Relaxed crystal structures

KPdSb2 (R3m), relaxed in r2SCAN+rVV10:
{"group": "R3m", "cell": {"a": 4.252, "c": 21.926}, "sites": [["K", "3a", 0, 0, 0], ["Pd", "3a", 0, 0, 0.1707], ["Sb", "3a", 0, 0, 0.554], ["Sb", "3a", 0, 0, 0.7854]]}

VPdSb2 (P-3m1), relaxed in r2SCAN+rVV10:
{"group": "P-3m1", "cell": {"a": 4.069, "c": 5.753}, "sites": [["V", "1a", 0, 0, 0], ["Pd", "1b", 0, 0, 0.5], ["Sb", "2d", "1/3", "2/3", 0.2574]]}

MnPdSb6 (C2/m), relaxed in r2SCAN+rVV10:
{"group": "I2/m", "cell": {"a": 9.453, "b": 9.444, "c": 9.441, "beta": 90.41}, "sites": [["Mn", "4e", 0.25, 0.25, 0.25], ["Pd", "4f", 0.25, 0.25, 0.75], ["Sb", "8j", 0.0004, 0.3435, 0.1531], ["Sb", "8j", 0.3436, 0.1531, 0.0013], ["Sb", "4i", 0.1542, 0, 0.343], ["Sb", "4i", 0.1519, 0, 0.6561]]}

FePdSb4 (P21/c), relaxed in r2SCAN+rVV10:
{"group": "P2_1/c", "cell": {"a": 6.451, "b": 6.466, "c": 6.447, "beta": 89.9}, "sites": [["Fe", "2a", 0, 0, 0], ["Pd", "2d", 0.5, 0, 0.5], ["Sb", "4e", 0.3674, 0.3751, 0.3762], ["Sb", "4e", 0.8759, 0.13, 0.6287]]}

FePdSb4 (P2/m), relaxed in r2SCAN+rVV10:
{"group": "P2/m", "cell": {"a": 5.682, "b": 3.488, "c": 6.552, "beta": 90.08}, "sites": [["Fe", "1a", 0, 0, 0], ["Pd", "1h", 0.5, 0.5, 0.5], ["Sb", "2m", 0.1836, 0, 0.3509], ["Sb", "2n", 0.296, 0.5, 0.8702]]}

V3PdSb4 (Cmcm), relaxed in r2SCAN:
{"group": "Cmcm", "cell": {"a": 8.59, "b": 13.647, "c": 5.69}, "sites": [["V", "4a", 0, 0, 0], ["V", "8d", 0.25, 0.25, 0], ["Pd", "4b", 0, 0.5, 0], ["Sb", "4c", 0, 0.1771, 0.25], ["Sb", "4c", 0, 0.6745, 0.25], ["Sb", "8g", 0.2467, 0.4261, 0.25]]}

Fe3PdSb4 (P63/mmc), relaxed in r2SCAN:
{"group": "P6_3/mmc", "cell": {"a": 8.183, "c": 5.263}, "sites": [["Fe", "6g", 0.5, 0, 0], ["Pd", "2a", 0, 0, 0], ["Sb", "6h", 0.1711, 0.3422, 0.25], ["Sb", "2d", "1/3", "2/3", 0.75]]}

FePdSb2 (P-3m1), relaxed in r2SCAN+rVV10:
{"group": "P-3m1", "cell": {"a": 4.132, "c": 5.329}, "sites": [["Fe", "1a", 0, 0, 0], ["Pd", "1b", 0, 0, 0.5], ["Sb", "2d", "1/3", "2/3", 0.2342]]}

Pd2CoSb (I4/mmm), relaxed in r2SCAN:
{"group": "I4/mmm", "cell": {"a": 4.65, "c": 5.838}, "sites": [["Pd", "4d", 0, 0.5, 0.25], ["Co", "2a", 0, 0, 0], ["Sb", "2b", 0, 0, 0.5]]}

CoPd4Sb2 (P63cm), relaxed in r2SCAN+rVV10:
{"group": "P6_3cm", "cell": {"a": 7.609, "c": 13.757}, "sites": [["Pd", "2a", 0, 0, 0.965], ["Pd", "4b", "1/3", "2/3", 0.1149], ["Co", "6c", 0.2884, 0, 0.1304], ["Pd", "6c", 0.6418, 0, 0.23], ["Pd", "6c", 0.3104, 0, 0.335], ["Pd", "6c", 0.6306, 0, 0.4427], ["Sb", "2a", 0, 0, 0.2527], ["Sb", "4b", "1/3", "2/3", 0.3123], ["Sb", "6c", 0.6698, 0, 0.0352]]}

V5PdSb3 (P63/mcm), relaxed in r2SCAN:
{"group": "P6_3/mcm", "cell": {"a": 8.045, "c": 5.554}, "sites": [["Pd", "2b", 0, 0, 0], ["V", "4d", "1/3", "2/3", 0], ["V", "6g", 0.3059, 0, 0.25], ["Sb", "6g", 0.6409, 0, 0.25]]}

Fe2PdSb6 (Pnnm), relaxed in r2SCAN+rVV10:
{"group": "Pnnm", "cell": {"a": 5.736, "b": 6.556, "c": 10.137}, "sites": [["Pd", "2a", 0, 0, 0], ["Fe", "4e", 0, 0, 0.3289], ["Sb", "4g", 0.2031, 0.3706, 0], ["Sb", "8h", 0.1856, 0.3531, 0.3263]]}

Fe2PdSb6 (P21/c), relaxed in r2SCAN:
{"group": "P2_1/c", "cell": {"a": 10.352, "b": 6.572, "c": 6.679, "beta": 121.01}, "sites": [["Pd", "2a", 0, 0, 0], ["Fe", "4e", 0.3403, -0.0017, -0.0041], ["Sb", "4e", 0.0773, 0.3688, 0.1978], ["Sb", "4e", 0.7183, 0.3559, 0.1942], ["Sb", "4e", 0.3985, 0.3546, 0.188]]}

Fe2PdSb6 (P21212), relaxed in r2SCAN+rVV10:
{"group": "P2_12_12", "cell": {"a": 5.711, "b": 6.549, "c": 10.26}, "sites": [["Pd", "2a", 0, 0, 0.9099], ["Fe", "2a", 0, 0, 0.2594], ["Fe", "2a", 0, 0, 0.579], ["Sb", "4c", 0.2008, 0.3693, 0.9068], ["Sb", "4c", 0.1876, 0.3537, 0.2628], ["Sb", "4c", 0.1909, 0.355, 0.5814]]}

Fe2PdSb6 (P21), relaxed in r2SCAN+rVV10:
{"group": "P2_1", "cell": {"a": 10.159, "b": 6.552, "c": 6.661, "beta": 120.53}, "sites": [["Pd", "2a", 0.1702, 0, 0.7536], ["Fe", "2a", 0.8355, 0.0011, 0.7504], ["Fe", "2a", 0.4948, 0.0035, 0.7467], ["Sb", "2a", 0.2379, 0.3693, 0.9579], ["Sb", "2a", 0.9039, 0.354, 0.9364], ["Sb", "2a", 0.5504, 0.358, 0.9311], ["Sb", "2a", 0.1098, 0.6315, 0.558], ["Sb", "2a", 0.7657, 0.6473, 0.566], ["Sb", "2a", 0.4338, 0.6484, 0.5523]]}
